Relaxed structures: R-3m RbLuSe2(0001) on R-3c Al2O3(0001)

4 cells of RbLuSe2(0001) on 3 of Al2O3(0001), with [11-20] along [10-10]; the film is strained by +0.0% and +0.0% in the plane and +0.2% along its normal. The learned potential PET-MAD placed the film on the substrate, for up to three pairs of terminations. DFT then relaxed up to 6 Å on each side of the interface, with the rest of the substrate held and the rest of the film rigid, and the same atoms of each slab alone.

The interface (48 Al, 12 Lu, 72 O, 12 Rb and 24 Se atoms), relaxed in r2SCAN+rVV10:
168
Lattice="0 8.2256 0 -7.1236 -4.1128 0 0 0 53.76" pbc="T T F"
Al -2.374 -1.37 6.57
Al -4.748 2.742 6.57
Al 0.001 2.742 6.57
O -6.32 -2.845 6.763
O -4.053 -1.332 6.762
O -6.249 0.062 6.763
O -1.5 0.062 6.763
O -3.945 1.268 6.763
O -6.427 2.781 6.762
O -1.678 2.781 6.762
O -3.874 4.175 6.763
O -1.571 5.381 6.763
Al -2.374 1.37 7.645
Al -4.749 5.483 7.645
Al 0 5.483 7.645
Al -4.749 0 7.909
Al 0 0 7.909
Al -2.374 4.112 7.909
O -5.489 -1.463 8.909
O -3.112 0.089 8.909
O -5.646 1.371 8.91
O -0.896 1.371 8.91
O -3.115 2.649 8.909
O -5.486 4.202 8.909
O -0.737 4.202 8.909
O -3.271 5.484 8.91
O -0.74 6.762 8.909
Al -4.749 2.741 9.784
Al 0 2.741 9.784
Al -2.374 6.854 9.784
Al -4.749 -2.742 10.241
Al -2.375 1.371 10.241
Al 0 5.484 10.241
O -6.396 -2.631 11.086
O -3.829 -1.371 11.086
O -6.396 -0.111 11.086
O -1.647 -0.111 11.086
O -4.022 1.482 11.086
O -6.203 2.742 11.086
O -1.454 2.742 11.086
O -4.022 4.001 11.086
O -1.647 5.595 11.086
Al -4.749 0 11.924
Al 0 0 11.924
Al -2.374 4.113 11.924
Al -2.374 -1.371 12.407
Al -4.749 2.742 12.407
Al 0 2.742 12.407
O -5.476 -1.259 13.245
O -3.295 0 13.245
O -5.476 1.26 13.245
O -0.727 1.259 13.245
O -3.102 2.853 13.245
O -5.669 4.113 13.245
O -0.92 4.113 13.245
O -3.102 5.372 13.245
O -0.727 6.966 13.245
Al -4.749 -2.742 14.083
Al -2.374 1.371 14.083
Al 0 5.484 14.083
Al -4.749 0 14.566
Al 0 0 14.566
Al -2.374 4.113 14.566
O -6.203 -2.742 15.404
O -4.022 -1.482 15.404
O -6.396 0.111 15.404
O -1.647 0.111 15.404
O -3.829 1.371 15.404
O -6.396 2.63 15.404
O -1.647 2.631 15.404
O -4.022 4.224 15.404
O -1.454 5.484 15.404
Al -2.374 -1.371 16.242
Al -4.749 2.742 16.242
Al 0 2.742 16.242
Al -4.749 -2.742 16.725
Al -2.374 1.371 16.725
Al 0 5.484 16.725
O -5.669 -1.371 17.563
O -3.102 -0.111 17.563
O -5.476 1.482 17.563
O -0.727 1.482 17.563
O -3.295 2.742 17.563
O -5.476 4.001 17.563
O -0.727 4.001 17.563
O -3.102 5.595 17.563
O -0.92 6.855 17.563
Al -4.766 -0.023 18.418
Al -0.012 0.025 18.429
Al -2.347 4.113 18.428
Al -4.747 2.742 18.757
Al -0.005 2.742 18.897
Al -2.37 6.854 18.908
O -6.388 -2.837 19.732
O -4.036 -1.262 19.733
O -6.217 -0.005 19.733
O -1.447 0.009 19.739
O -1.648 2.839 19.737
O -1.64 5.363 19.736
O -4.023 1.353 19.792
O -6.302 2.809 19.796
O -3.905 4.064 19.791
Al -4.768 -2.708 20.775
Al -2.342 1.376 20.798
Al -0.019 5.449 20.803
Al -4.755 -0.033 21.034
Al -0.02 0.019 21.062
Al -2.357 4.118 21.056
Al -4.767 2.739 21.312
O -5.608 1.319 21.839
O -5.533 4.204 21.832
O -3.151 0.051 21.872
O -0.865 1.335 21.935
O -3.119 2.704 21.866
O -0.802 4.188 21.935
O -3.216 5.481 21.87
O -0.717 6.811 21.882
O -5.471 -1.406 21.962
Al -0.012 2.744 22.345
Al -2.335 6.859 22.421
Rb -4.278 1.017 24.235
Rb -4.344 4.627 24.236
Se -2.93 -1.296 26.002
Se -6.679 -3.326 26.235
Se -6.657 0.77 26.238
Se -2.988 2.833 26.381
Lu -5.464 -1.283 27.692
Lu -1.834 0.77 27.759
Lu -5.446 2.83 27.77
Lu -1.826 4.887 27.754
Se -4.234 0.731 29.239
Se -4.232 4.926 29.238
Se -0.65 2.827 29.284
Se -0.684 6.942 29.286
Rb -6.603 -3.341 31.685
Rb -3.041 -1.284 31.685
Rb -6.603 0.772 31.685
Rb -3.041 2.829 31.685
Se -5.416 -1.284 34.113
Se -1.854 0.773 34.113
Se -5.416 2.829 34.113
Se -1.854 4.885 34.113
Lu -4.228 0.772 35.638
Lu -0.666 2.829 35.638
Lu -4.228 4.885 35.638
Lu -0.666 6.942 35.638
Se -6.603 -3.341 37.162
Se -3.041 -1.285 37.162
Se -6.603 0.771 37.162
Se -3.041 2.828 37.162
Rb -5.416 -1.284 39.589
Rb -1.854 0.772 39.589
Rb -5.416 2.829 39.589
Rb -1.854 4.885 39.589
Se -4.235 0.773 41.946
Se -0.661 2.829 41.941
Se -4.235 4.886 41.946
Se -0.661 6.941 41.941
Lu -6.623 -3.343 43.494
Lu -3.021 -1.285 43.488
Lu -6.623 0.77 43.494
Lu -3.021 2.828 43.488
Se -5.432 -1.286 45.027
Se -1.837 0.771 45.028
Se -5.432 2.827 45.027
Se -1.837 4.884 45.028
Rb -4.213 0.769 47.157
Rb -4.213 4.882 47.157

The strained slab of R-3m RbLuSe2(0001) alone (12 Lu, 12 Rb and 24 Se atoms), relaxed in r2SCAN+rVV10:
48
Lattice="0 8.2256 0 -7.1236 -4.1128 0 0 0 38.4" pbc="T T F"
Rb -4.229 0.752 7.716
Rb -4.227 4.864 7.716
Se -6.622 -3.36 9.784
Se -3.017 -1.304 9.798
Se -6.622 0.753 9.785
Se -3.017 2.809 9.798
Lu -5.438 -1.304 11.309
Lu -1.828 0.751 11.315
Lu -5.438 2.809 11.309
Lu -1.828 4.864 11.315
Se -4.222 0.751 12.825
Se -0.67 2.807 12.841
Se -4.222 4.864 12.825
Se -0.67 6.92 12.841
Rb -6.598 -3.361 15.248
Rb -3.037 -1.305 15.248
Rb -6.598 0.751 15.248
Rb -3.037 2.808 15.248
Se -5.412 -1.305 17.676
Se -1.85 0.752 17.676
Se -5.412 2.808 17.676
Se -1.85 4.864 17.676
Lu -4.223 0.751 19.201
Lu -0.662 2.808 19.201
Lu -4.223 4.864 19.201
Lu -0.662 6.921 19.201
Se -6.598 -3.362 20.725
Se -3.037 -1.306 20.725
Se -6.598 0.75 20.725
Se -3.037 2.807 20.725
Rb -5.411 -1.305 23.152
Rb -1.849 0.751 23.152
Rb -5.411 2.808 23.152
Rb -1.849 4.864 23.152
Se -4.231 0.752 25.509
Se -0.657 2.808 25.504
Se -4.231 4.865 25.509
Se -0.657 6.921 25.504
Lu -6.619 -3.364 27.057
Lu -3.016 -1.306 27.052
Lu -6.619 0.749 27.057
Lu -3.016 2.807 27.052
Se -5.427 -1.307 28.59
Se -1.832 0.751 28.591
Se -5.427 2.806 28.59
Se -1.832 4.863 28.591
Rb -4.208 0.748 30.72
Rb -4.208 4.861 30.72
